Relaxed surfaces of Na2Sr3LaSi5Zn4Cu (R3m)

Miller indices refer to the conventional cell with roughly a = 4.3 Å, c = 68.1 Å. A slab's termination, or an adsorbate's site, needn't be the most stable one. Unless it was free, the lattice is the bulk crystal's, which may come from another functional.

A (0001) slab (1 Cu, 1 La, 2 Na, 5 Si, 3 Sr and 4 Zn atoms), relaxed in r2SCAN+rVV10 with the first 8 atoms held:
16
Lattice="4.2584 0 0 -2.1292 3.6879 0 0 0 36.6435" pbc="T T F"
Zn 2.129 1.229 13.974
Si 0 2.459 13.99
Sr 0 0 16.221
Si 2.129 1.229 18.472
Zn 0 2.459 18.472
Sr 0 0 20.714
Si 0 2.459 22.993
Zn 2.129 1.229 23.058
Na 0 0 7.797
Si 2.129 1.229 9.519
Zn 0 2.459 9.495
Sr 0 0 11.745
La 0 0 25.206
Si 2.129 1.229 27.109
Cu 0 2.459 27.174
Na 0 0 28.844

A (01-18) slab (4 Cu, 4 La, 8 Na, 20 Si, 12 Sr and 16 Zn atoms), relaxed in r2SCAN+rVV10 with the first 24 atoms held:
64
Lattice="4.2584 0 0 0 24.7617 0 0 0 29.1271" pbc="T T F"
Si 0 16.559 12.353
Si 2.129 1.467 12.519
Si 0 10.895 12.581
Na 2.129 14.499 12.801
Sr 0 23.674 12.753
La 2.129 8.615 12.934
Si 2.129 21.138 12.995
Si 0 6.104 13.187
Zn 0 20.635 14.117
Zn 2.129 5.675 14.341
Na 2.129 11.943 14.374
Sr 2.129 18.09 14.355
Sr 0 3.036 14.538
Zn 0 15.535 14.589
Zn 2.129 0.49 14.775
Cu 0 9.956 14.854
Si 2.129 15.094 15.738
Si 0 0.002 15.904
Si 2.129 9.43 15.966
Sr 2.129 22.21 16.138
Na 0 13.035 16.186
La 0 7.15 16.318
Si 0 19.673 16.38
Si 2.129 4.639 16.571
Zn 0 18.298 8.09
Zn 2.129 3.239 8.284
Cu 0 12.675 8.462
Na 0 15.558 8.929
Si 2.129 17.96 8.91
Si 0 2.836 9.092
Sr 2.129 0.187 9.238
Si 2.129 12.432 9.312
La 0 9.919 9.504
Si 0 22.687 9.776
Si 2.129 7.801 9.964
Zn 2.129 22.105 10.708
Sr 0 19.605 10.935
Zn 0 7.15 10.958
Sr 2.129 4.594 11.121
Na 0 13.465 11.13
Zn 2.129 16.929 11.103
Zn 0 1.893 11.348
Cu 2.129 11.411 11.456
Zn 2.129 19.223 17.514
Zn 0 4.239 17.722
Sr 0 16.614 17.69
Na 0 10.49 17.823
Sr 2.129 1.555 17.883
Zn 2.129 14.05 17.979
Zn 0 23.788 18.141
Cu 2.129 8.478 18.272
Si 0 13.672 19.2
Si 0 7.876 19.316
Si 2.129 23.302 19.329
La 2.129 5.616 19.623
Sr 0 20.831 19.597
Si 2.129 18.288 19.808
Na 2.129 11.698 19.876
Si 0 3.277 20.014
Zn 0 17.688 20.668
Zn 2.129 2.552 20.87
Sr 2.129 15.23 20.985
Sr 0 0.111 21.16
Na 2.129 8.691 21.258

A (11-20) slab (5 Cu, 5 La, 10 Na, 25 Si, 15 Sr and 20 Zn atoms), relaxed in r2SCAN+rVV10 with the first 16 atoms held:
80
Lattice="7.3757 0 0 2.4586 22.725 0 0 0 24.1568" pbc="T T F"
Zn 2.459 1.65 12.078
Si 4.917 1.701 12.078
Sr 7.376 3.902 12.078
Zn 4.917 6.143 12.078
Si 2.459 6.159 12.078
Sr 7.376 8.391 12.078
Zn 2.459 10.641 12.078
Si 4.917 10.642 12.078
Sr 7.376 12.884 12.078
Si 2.459 15.162 12.078
Zn 4.917 15.228 12.078
La 7.376 17.367 12.078
Si 4.917 19.319 12.078
Cu 2.459 19.36 12.078
Na 7.376 20.993 12.078
Na 2.459 22.715 12.078
Na 6.152 21.703 6.172
Zn 3.54 17.338 7.11
Na 2.585 22.528 7.466
Si 5.067 1.509 7.607
Si 2.25 6.149 7.733
Si 5.124 10.738 7.725
Si 2.22 15.416 7.728
Si 4.89 19.331 7.718
Sr 7.394 3.832 7.795
Sr 7.374 8.433 7.774
Sr 7.365 13.033 7.784
La 7.337 17.458 7.869
Zn 4.541 6.132 8.102
Zn 2.833 10.708 8.11
Cu 2.612 19.458 8.197
Zn 2.883 1.247 8.343
Na 7.241 21.636 9.014
Sr 3.779 13.13 9.774
Zn 6.031 1.516 9.897
Si 1.155 1.619 9.917
Sr 3.665 3.825 9.945
Zn 1.299 6.139 9.931
Si 6.192 6.132 9.9
Si 1.191 10.723 9.898
Zn 6.072 10.705 9.93
Si 6.204 15.28 9.925
Sr 3.687 8.419 9.978
Zn 8.621 15.31 9.964
Cu 6.101 19.236 9.976
Si 8.556 19.262 9.98
Na 3.978 21.216 10.005
La 3.73 17.279 10.06
La 3.73 17.279 14.097
Si 1.155 1.619 14.24
Sr 3.665 3.825 14.211
Zn 1.299 6.139 14.226
Sr 3.687 8.419 14.179
Zn 6.072 10.705 14.227
Si 6.204 15.28 14.232
Zn 8.621 15.31 14.192
Cu 6.101 19.236 14.181
Si 8.556 19.262 14.177
Na 3.978 21.216 14.152
Zn 6.031 1.516 14.26
Si 6.192 6.132 14.257
Si 1.191 10.723 14.259
Sr 3.779 13.13 14.382
Na 7.241 21.636 15.143
Zn 2.883 1.247 15.814
Zn 2.833 10.708 16.046
Cu 2.612 19.458 15.96
Zn 4.541 6.132 16.055
La 7.337 17.458 16.288
Sr 7.394 3.832 16.362
Si 2.25 6.149 16.424
Sr 7.374 8.433 16.383
Si 5.124 10.738 16.432
Sr 7.365 13.033 16.373
Si 2.22 15.416 16.429
Si 4.89 19.331 16.438
Si 5.067 1.509 16.55
Na 2.585 22.528 16.69
Zn 3.54 17.338 17.047
Na 6.152 21.703 17.985

A (11-29) slab (6 Cu, 6 La, 12 Na, 30 Si, 18 Sr and 24 Zn atoms), relaxed in r2SCAN+rVV10 with the first 41 atoms held:
96
Lattice="7.3757 0 0 -1.2293 23.6057 0 0 0 28.7755" pbc="T T F"
Zn 2.459 5.635 11.92
Si 4.917 5.636 11.92
Sr 2.459 22.176 12.146
Si 1.229 14.565 12.218
Cu 6.146 14.605 12.229
Sr 0 7.794 12.526
Na 3.688 16.177 12.671
Zn 1.229 0.729 12.752
Si 6.146 0.744 12.757
Si 2.459 9.987 13.143
Na 6.146 17.834 13.137
Zn 4.917 10.05 13.161
Sr 3.688 2.892 13.36
Zn 1.229 19.433 13.586
Si 3.688 19.482 13.6
La 0 12.11 13.739
Si 1.229 5.06 13.969
Zn 6.146 5.059 13.969
Sr 6.146 21.6 14.195
Cu 2.459 14.028 14.279
Si 4.917 13.989 14.268
Sr 3.688 7.218 14.576
Na 0 15.601 14.721
Si 2.459 0.168 14.806
Zn 4.917 0.153 14.802
Si 6.146 9.411 15.193
Zn 1.229 9.474 15.21
Na 2.459 17.258 15.187
Sr 0 2.316 15.41
Si 0 18.906 15.65
Zn 4.917 18.856 15.636
La 3.688 11.533 15.789
Zn 2.459 4.483 16.019
Si 4.917 4.483 16.019
Sr 2.459 21.024 16.245
Si 1.229 13.413 16.317
Cu 6.146 13.452 16.328
Sr 0 6.642 16.626
Na 3.688 15.025 16.77
Zn 0 23.182 16.852
Si 4.917 23.198 16.856
Si 4.93 7.871 7.97
Zn 2.835 6.95 8.276
Sr 0.29 9.03 8.35
Na 6.358 19.414 8.653
Zn 4.568 10.302 8.991
Si 2.349 11.31 9.133
Sr 3.542 3.993 9.33
Na 3.663 17.654 9.375
Si 3.87 20.706 9.375
La 0.067 13.251 9.71
Si 1.172 6.194 9.814
Zn 6.071 6.474 9.769
Zn 1.736 20.068 9.956
Sr 6.155 22.817 10.097
Si 5.059 15.16 10.208
Cu 2.719 15.03 10.438
Si 2.352 1.424 10.688
Na 0.242 16.933 10.652
Zn 4.709 1.279 10.879
Sr 3.607 8.324 10.853
Si 6.168 10.594 11.038
Zn 1.228 10.582 11.129
Sr -0.025 3.5 11.262
Zn 4.824 19.916 11.468
Si -0.038 20.039 11.517
La 3.785 12.575 11.571
Zn 4.916 8.781 17.182
Na 6.301 16.531 17.15
Si 2.462 8.804 17.277
Sr 3.687 1.721 17.492
La -0.107 11.03 17.613
Zn 1.226 18.226 17.708
Si 3.701 18.259 17.748
Zn 6.397 3.995 17.847
Si 1.348 3.83 18.102
Sr 6.16 20.412 18.263
Cu 2.368 12.723 18.394
Si 4.766 12.844 18.471
Sr 3.649 6.061 18.709
Si 1.284 22.598 18.873
Zn 3.737 22.669 18.952
Si 6.004 8.119 19.196
Na -0.13 14.535 19.283
Zn 0.89 8.929 19.38
Sr 0.088 1.23 19.524
Na 2.649 16.081 19.455
Zn 5.3 17.674 19.472
La 3.811 10.207 19.765
Si 0.213 17.628 19.842
Cu 6.327 12.081 20.092
Si 1.214 11.469 20.299
Sr 2.492 19.943 20.404
Zn -0.288 22.123 20.601
Si 4.812 22.082 20.974
Na 3.421 13.264 21.256

A (11-26) slab (5 Cu, 5 La, 10 Na, 25 Si, 15 Sr and 20 Zn atoms), relaxed in r2SCAN+rVV10 with the first 29 atoms held:
80
Lattice="7.3757 0 0 2.4586 23.1206 0 0 0 25.9177" pbc="T T F"
Si 2.459 3.701 11.18
Zn 4.917 3.685 11.177
La 3.688 15.109 11.151
Si 8.605 17.028 11.511
Cu 6.146 17.068 11.519
Sr 7.376 5.894 11.591
Na 3.688 18.673 11.819
Zn 2.459 8.106 12.006
Si 4.917 8.107 12.006
Na 6.146 20.365 12.136
Sr 7.376 10.311 12.419
Zn 8.605 21.997 12.442
Si 3.688 22.048 12.452
Si 2.459 12.55 12.838
Sr 3.688 1.09 12.857
Zn 4.917 12.614 12.85
La 7.376 14.717 13.244
Zn 1.229 3.293 13.27
Si 6.146 3.309 13.273
Si 4.917 16.636 13.604
Cu 2.459 16.676 13.611
Sr 3.688 5.502 13.684
Na 7.376 18.281 13.912
Si 1.229 7.715 14.098
Zn 6.146 7.714 14.098
Na 2.459 19.973 14.229
Sr 3.688 9.918 14.511
Zn 4.917 21.605 14.535
Si 7.376 21.656 14.545
Na 6.367 21.464 7.54
Si 4.935 10.043 7.876
Sr 7.678 11.203 8.149
Si 3.852 22.805 8.089
Zn 2.837 9.141 8.271
Na 3.653 19.77 8.256
Sr 3.678 1.851 8.689
Zn 4.566 12.543 8.702
Si 2.36 13.572 8.742
Zn 9.133 22.198 8.829
Si 5.938 4.064 9.035
La 7.404 15.485 9.133
Zn 0.856 3.986 9.357
Sr 3.759 6.285 9.436
Si 5.054 17.445 9.453
Cu 2.71 17.351 9.676
Na 7.61 19.225 9.742
Zn 6.083 8.798 9.798
Si 1.189 8.523 9.895
Zn 4.777 22.239 10.267
Si 7.31 22.368 10.35
Sr 3.613 10.707 10.715
Si 6.159 13.005 10.711
Sr 7.341 1.419 10.761
Zn 8.608 12.982 10.779
Sr 7.414 0.687 14.915
Zn 8.614 12.096 14.886
Si 6.153 12.125 14.959
La 3.584 14.359 15.085
Si 2.533 2.943 15.423
Zn 5.024 2.929 15.377
Cu 6.054 16.132 15.731
Sr 7.348 5.201 15.787
Si 8.457 16.264 15.776
Zn 2.664 7.366 16.013
Si 5.008 7.289 16.225
Na 3.559 18.031 16.387
Zn 8.947 21.261 16.424
Na 6.316 19.617 16.467
Sr 7.343 9.526 16.649
Si 3.878 21.205 16.74
Si 2.318 11.628 16.963
Sr 3.733 0.303 17.093
Zn 4.575 12.477 17.092
Zn 0.921 2.61 17.185
La 7.511 13.76 17.322
Cu 2.65 15.661 17.457
Si 6.016 2.552 17.557
Si 4.901 15.054 17.747
Sr 3.898 4.787 17.801
Na 7.103 16.959 18.497

A (11-23) slab (5 Cu, 5 La, 10 Na, 25 Si, 15 Sr and 20 Zn atoms), relaxed in r2SCAN+rVV10 with the first 30 atoms held:
80
Lattice="7.3757 0 0 -1.2293 22.8246 0 0 0 26.0789" pbc="T T F"
Sr 3.688 12.629 11.143
Si 6.146 14.898 11.355
Zn 1.229 14.963 11.361
La 3.688 17.092 11.561
Si 1.229 19.036 11.743
Cu 6.146 19.077 11.747
Na 3.688 20.703 11.899
Na 6.146 22.417 12.06
Zn 2.459 1.246 12.215
Si 4.917 1.297 12.219
Sr 0 3.487 12.425
Si 2.459 5.735 12.635
Zn 4.917 5.719 12.634
Sr 0 7.957 12.844
Zn 2.459 10.198 13.053
Si 4.917 10.198 13.054
Sr 0 12.431 13.263
Si 2.459 14.699 13.475
Zn 4.917 14.764 13.481
La 0 16.894 13.681
Si 4.917 18.838 13.863
Cu 2.459 18.878 13.867
Na 0 20.504 14.019
Na 2.459 22.218 14.18
Zn 6.146 1.047 14.335
Si 1.229 1.098 14.339
Sr 3.688 3.289 14.545
Zn 1.229 5.521 14.754
Si 6.146 5.537 14.755
Sr 3.688 7.758 14.963
Na 0.269 0.31 7.348
Si 5.103 1.62 7.798
Sr 0.003 3.88 8.205
Na 3.707 21.431 8.218
Si 2.256 6.148 8.314
Sr -0.017 8.368 8.546
Zn 3.016 1.084 8.615
Zn 4.546 6.09 8.671
Si 5.102 10.644 8.726
Sr 0.013 12.846 8.982
Zn 2.807 10.557 9.069
Si 2.274 15.14 9.223
Zn 4.621 15.133 9.456
La 0.087 17.347 9.485
Si 5.051 19.136 9.599
Na 0.222 21.061 9.761
Cu 2.715 19.212 9.897
Zn 6.012 1.281 10.025
Si 1.174 1.412 10.091
Sr 3.669 3.633 10.293
Zn 1.299 5.922 10.503
Si 6.189 5.922 10.476
Sr 3.682 8.159 10.774
Si 1.172 10.403 10.886
Zn 6.079 10.409 10.918
Si 1.18 10.049 15.21
Zn 6.067 10.034 15.188
Sr 3.775 12.421 15.557
Si 6.205 14.545 15.552
Zn 1.255 14.576 15.571
La 3.693 16.645 15.614
Cu 6.028 18.619 16.021
Si 1.056 18.643 16.054
Zn 2.779 0.862 16.247
Na -1.109 22.041 16.433
Si 5.085 0.861 16.557
Zn 4.537 5.349 16.615
Na 3.501 20.536 16.579
Sr 0.009 3.082 16.72
Si 2.234 5.352 16.939
Zn 2.813 9.873 16.998
Sr -0.015 7.587 17.13
Si 5.101 9.833 17.379
Sr -0.031 12.085 17.527
Si 2.186 14.349 17.798
La -0.121 16.35 17.823
Cu 2.53 18.283 17.81
Si 4.844 18.123 18.177
Zn 3.603 16.081 18.558
Na -0.08 19.744 18.738

A (11-23) slab (5 Cu, 5 La, 10 Na, 25 Si, 15 Sr and 20 Zn atoms), relaxed in r2SCAN+rVV10 with the first 31 atoms held:
80
Lattice="7.3757 0 0 -1.2293 22.8246 0 0 0 26.0296" pbc="T T F"
Na 6.146 22.02 11.066
Zn 2.459 0.848 11.221
Si 4.917 0.899 11.226
Sr 0 3.09 11.431
Si 2.459 5.338 11.642
Zn 4.917 5.322 11.64
Sr 0 7.56 11.85
Zn 2.459 9.8 12.06
Si 4.917 9.801 12.06
Sr 0 12.033 12.269
Si 2.459 14.302 12.482
Zn 4.917 14.367 12.488
La 0 16.496 12.687
Si 4.917 18.44 12.869
Cu 2.459 18.481 12.873
Na 0 20.107 13.025
Na 2.459 21.821 13.186
Zn 6.146 0.65 13.341
Si 1.229 0.701 13.346
Sr 3.688 2.892 13.551
Zn 1.229 5.123 13.76
Si 6.146 5.139 13.762
Sr 3.688 7.361 13.97
Si 1.229 9.602 14.18
Zn 6.146 9.602 14.18
Sr 3.688 11.835 14.389
Si 6.146 14.103 14.601
Zn 1.229 14.168 14.608
La 3.688 16.298 14.807
Si 1.229 18.242 14.989
Cu 6.146 18.282 14.993
Si 4.926 11.305 7.766
Sr 0.28 12.523 7.926
Na -0.658 21.107 8.032
Zn 2.814 10.481 8.238
Zn 4.495 13.831 8.299
Si 2.317 14.939 8.267
La 0.014 16.934 8.557
Na 2.587 22.122 8.674
Si 4.95 18.904 8.774
Si 1.408 1.082 8.991
Cu 2.646 18.878 8.981
Sr 3.711 3.266 9.249
Zn 6.476 1.032 9.329
Si 5.945 5.525 9.472
Sr 3.76 7.756 9.662
Zn 0.871 5.488 9.78
Zn 6.083 10.28 9.799
Si 1.184 10.025 9.925
Si 6.156 14.508 10.312
Zn 1.224 14.546 10.381
Sr 3.609 12.257 10.541
La 3.754 16.56 10.477
Si 1.198 18.607 10.784
Cu 6.151 18.72 10.784
Na 3.677 20.388 11.007
Na 4.062 20.25 15.073
Zn 2.359 0.348 15.515
Si 4.859 0.496 15.478
Sr 0.007 2.642 15.67
Zn 5.018 4.944 15.89
Si 2.523 4.963 15.935
Sr -0.037 7.265 16.11
Zn 2.643 9.395 16.143
Na -0.103 20.503 16.201
Si 4.999 9.425 16.341
Zn 4.598 13.959 16.513
Sr 0.034 11.623 16.573
Cu 2.75 18.336 16.746
Si 2.248 13.991 16.769
La 0.074 16.279 16.901
Zn 5.374 22.764 17.003
Si 5.029 18.208 17.106
Zn 0.909 4.795 17.718
Na 2.64 21.262 17.739
Si 1.408 0.18 17.788
Sr 3.737 2.463 17.813
Si 6.001 4.777 18.099
Sr 3.877 7.032 18.131
Na 6.15 20.366 18.984

A (1 0 -1 19) slab (5 Cu, 5 La, 10 Na, 25 Si, 15 Sr and 20 Zn atoms), relaxed in r2SCAN+rVV10 with the first 31 atoms held:
80
Lattice="4.2584 0 0 -2.1292 32.5876 0 0 0 29.1536" pbc="T T F"
Sr 2.129 1.434 12.253
Si 2.129 4.766 12.354
Zn 2.129 24.916 12.798
Sr 2.129 28.248 12.899
Cu 2.129 17.894 12.963
Zn 2.129 31.573 13.006
Na 0 22.877 13.131
Si 0 12.324 13.4
La 0 15.623 13.535
Na 2.129 20.795 13.507
Si 0 25.833 13.618
Si 0 18.747 13.85
Zn 2.129 6.528 14.069
Sr 2.129 9.854 14.176
Zn 2.129 13.25 14.211
Si 0 0.759 14.709
Sr 0 4.077 14.825
Si 0 7.409 14.926
Zn 0 27.559 15.37
Cu 0 20.537 15.535
Sr 0 30.891 15.47
Zn 2.129 1.629 15.578
Na 2.129 25.52 15.703
Si 2.129 14.967 15.972
La 2.129 18.266 16.107
Na 0 23.438 16.079
Si 2.129 28.476 16.19
Si 2.129 21.39 16.422
Zn 0 9.171 16.641
Sr 0 12.497 16.748
Zn 0 15.894 16.782
Cu 2.129 12.85 8.086
Na 2.129 15.731 8.314
Si 0 7.103 8.423
La 0 10.325 8.566
Si 0 13.396 8.747
Sr 2.129 4.75 8.837
Na 2.129 20.9 8.88
Zn 2.129 1.409 9.115
Zn 2.129 7.976 9.088
Si 0 2.181 9.665
Si 2.129 28.005 9.741
Sr 2.129 31.297 9.727
Sr 0 25.638 10.191
Cu 0 15.294 10.384
Zn 0 22.239 10.407
Zn 0 28.899 10.407
Si 2.129 9.811 10.787
Na 0 18.423 10.84
La 2.129 13.065 11.016
Si 2.129 23.142 11.002
Si 2.129 16.138 11.319
Zn 0 3.945 11.445
Sr 0 7.246 11.606
Zn 0 10.704 11.627
Si 0 30.761 12.106
Si 2.129 3.409 17.287
Sr 2.129 6.69 17.363
Si 2.129 9.994 17.515
Sr 0 0.852 18.015
Zn 2.129 30.035 18.023
Cu 2.129 23.243 18.093
Zn 0 4.175 18.216
Na 0 27.441 18.354
Si 0 17.6 18.58
La 0 20.954 18.607
Si 0 24.065 18.788
Si 0 30.941 18.808
Zn 2.129 11.86 19.216
Zn 2.129 18.531 19.16
Sr 2.129 15.112 19.461
Si 0 6.022 19.942
Sr 0 9.469 19.899
Si 0 12.772 19.884
Zn 2.129 0.225 20.511
Zn 2.129 6.785 20.509
Na 2.129 24.653 20.62
Sr 2.129 3.459 20.764
Na 2.129 30.743 20.973
Si 0 1.162 21.125

A (01-15) slab (3 Cu, 3 La, 6 Na, 15 Si, 9 Sr and 12 Zn atoms), relaxed in r2SCAN+rVV10 with the first 19 atoms held:
48
Lattice="4.2584 0 0 2.1292 23.5416 0 0 0 26.3321" pbc="T T F"
Si 2.129 15.119 11.272
Zn 4.258 1.437 11.392
Zn 2.129 6.1 11.38
La 4.258 12.913 11.949
Sr 4.258 22.494 11.994
Si 4.258 5.779 12.567
Si 2.129 10.464 12.56
Zn 2.129 19.999 12.592
Na 4.258 16.413 12.896
Sr 2.129 3.285 13.166
Cu 2.129 14.516 13.656
Si 4.258 0.81 13.77
Zn 4.258 10.206 13.764
Si 4.258 19.728 13.792
Sr 2.129 7.623 14.339
Na 2.129 17.754 14.532
Si 4.258 14.156 14.832
Zn 4.258 5.137 14.94
Zn 2.129 0.474 14.952
Zn 4.258 6.952 8.128
La 2.129 13.773 8.555
Sr 2.129 23.461 8.567
Na 2.129 17.509 8.907
Si 2.129 6.668 8.982
Si 4.258 11.775 9.088
Zn 4.258 20.969 9.134
Sr 4.258 4.133 9.593
Si 2.129 1.71 10.135
Si 2.129 20.58 10.1
Zn 2.129 11.213 10.206
Cu 4.258 15.437 10.249
Sr 4.258 8.708 10.741
Na 4.258 18.594 10.987
La 2.129 11.936 15.563
Sr 2.129 21.361 15.655
Si 4.258 9.531 16.126
Si 2.129 4.857 16.18
Na 2.129 15.805 16.332
Zn 4.258 18.826 16.27
Sr 4.258 2.445 16.742
Zn 2.129 9.054 17.126
Cu 4.258 13.784 17.228
Si 4.258 23.491 17.348
Si 2.129 18.57 17.384
Sr 4.258 6.662 17.76
Si 2.129 13.723 18.043
Zn 2.129 23.166 18.201
Na 4.258 16.688 18.706

A (0 1 -1 11) slab (4 Cu, 4 La, 8 Na, 20 Si, 12 Sr and 16 Zn atoms), relaxed in r2SCAN+rVV10 with the first 29 atoms held:
64
Lattice="4.2584 0 0 2.1292 26.4438 0 0 0 30.0726" pbc="T T F"
Si 2.129 8.63 12.233
Si 2.129 13.459 12.246
La 4.258 11.153 12.304
Si 2.129 19.105 12.745
Na 4.258 17.006 12.926
Zn 4.258 2.859 13.091
Sr 2.129 5.415 13.181
Zn 4.258 8.057 13.323
Si 4.258 23.565 13.968
Si 2.129 2.231 14.147
Sr 2.129 26.111 14.053
Na 4.258 14.269 14.158
Cu 2.129 12.237 14.38
Zn 2.129 17.804 14.831
Sr 4.258 20.368 14.926
Zn 2.129 22.923 15.016
Si 4.258 6.744 15.403
Si 4.258 11.573 15.415
La 2.129 9.267 15.473
Si 4.258 17.22 15.914
Na 2.129 15.12 16.095
Zn 2.129 0.973 16.26
Sr 4.258 3.529 16.35
Zn 2.129 6.172 16.492
Si 2.129 21.679 17.137
Sr 4.258 24.225 17.222
Si 4.258 0.345 17.317
Na 2.129 12.383 17.328
Cu 4.258 10.351 17.549
Na 4.258 16.256 6.528
Cu 2.129 15.866 8.495
La 2.129 12.909 9.112
Si 4.258 10.707 9.229
Si 4.258 15.443 9.226
Na 2.129 18.792 9.549
Sr 4.258 7.408 10.044
Zn 2.129 4.744 10.145
Zn 2.129 9.94 10.141
Sr 2.129 1.442 10.724
Si 4.258 4.11 10.901
Si 2.129 25.562 10.938
Cu 4.258 14.104 11.244
Na 2.129 16.186 11.2
Zn 4.258 19.707 11.724
Sr 2.129 22.357 11.728
Zn 4.258 24.854 11.83
Zn 4.258 15.883 17.983
Sr 2.129 18.518 18.059
Zn 4.258 21.146 18.24
Si 2.129 9.534 18.46
La 4.258 7.413 18.621
Si 2.129 4.939 18.664
Si 2.129 15.382 19.047
Zn 4.258 4.175 19.381
Zn 2.129 25.515 19.441
Sr 2.129 1.554 19.512
Si 4.258 24.82 20.339
Na 4.258 10.814 20.402
Si 4.258 19.883 20.39
Sr 2.129 22.532 20.599
Zn 2.129 14.084 21.092
Zn 2.129 19.262 21.115
Sr 4.258 16.64 21.163
Si 4.258 13.465 21.524

A (1 0 -1 16) slab (4 Cu, 4 La, 8 Na, 20 Si, 12 Sr and 16 Zn atoms), relaxed in r2SCAN+rVV10 with the first 32 atoms held:
64
Lattice="4.2584 0 0 0 30.0546 0 0 0 25.3787" pbc="T T F"
Si 2.129 18.189 10.608
Cu 0 23.777 10.65
Zn 0 12.357 10.779
Si 2.129 6.555 10.923
La 2.129 21.465 11.025
Zn 0 0.732 11.086
Sr 0 15.662 11.17
Na 2.129 28.727 11.243
Sr 2.129 9.851 11.322
Na 0 26.62 11.44
Sr 0 4.043 11.471
Zn 0 19.043 11.495
Si 2.129 24.55 11.606
Si 2.129 13.162 11.708
Zn 0 7.347 11.863
Si 2.129 1.575 11.982
Si 0 20.603 13.397
Cu 2.129 26.19 13.438
Zn 2.129 14.771 13.567
Si 0 8.968 13.712
La 0 23.878 13.813
Zn 2.129 3.145 13.874
Na 0 1.085 14.031
Sr 2.129 18.076 13.958
Sr 0 12.265 14.111
Na 2.129 29.034 14.229
Sr 2.129 6.457 14.26
Zn 2.129 21.457 14.284
Si 0 26.964 14.395
Si 0 15.576 14.496
Zn 2.129 9.761 14.652
Si 0 3.989 14.77
Na 0 27.312 6.74
Si 0 15.786 7.968
Cu 2.129 21.616 8.111
Zn 2.129 10.047 8.202
Sr 2.129 13.398 8.207
Si 0 4.034 8.297
La 0 18.978 8.419
Sr 2.129 1.648 8.535
Zn 2.129 28.285 8.478
Sr 0 7.319 8.588
Na 2.129 24.604 8.585
Zn 2.129 16.59 8.705
Si 0 10.784 8.822
Si 0 22.055 8.841
Zn 2.129 4.873 9.048
Si 0 29.161 9.163
Si 2.129 23.025 16.201
Cu 0 28.676 16.229
Zn 0 17.257 16.366
La 2.129 26.346 16.549
Si 2.129 11.329 16.61
Zn 0 5.412 16.762
Sr 2.129 14.81 16.836
Na 2.129 2.946 16.872
Sr 0 20.473 16.895
Zn 0 23.902 16.879
Si 2.129 29.421 16.972
Si 2.129 18.114 17.118
Sr 0 8.666 17.156
Zn 0 12.054 17.236
Si 2.129 6.262 17.411
Na 0 29.939 18.83
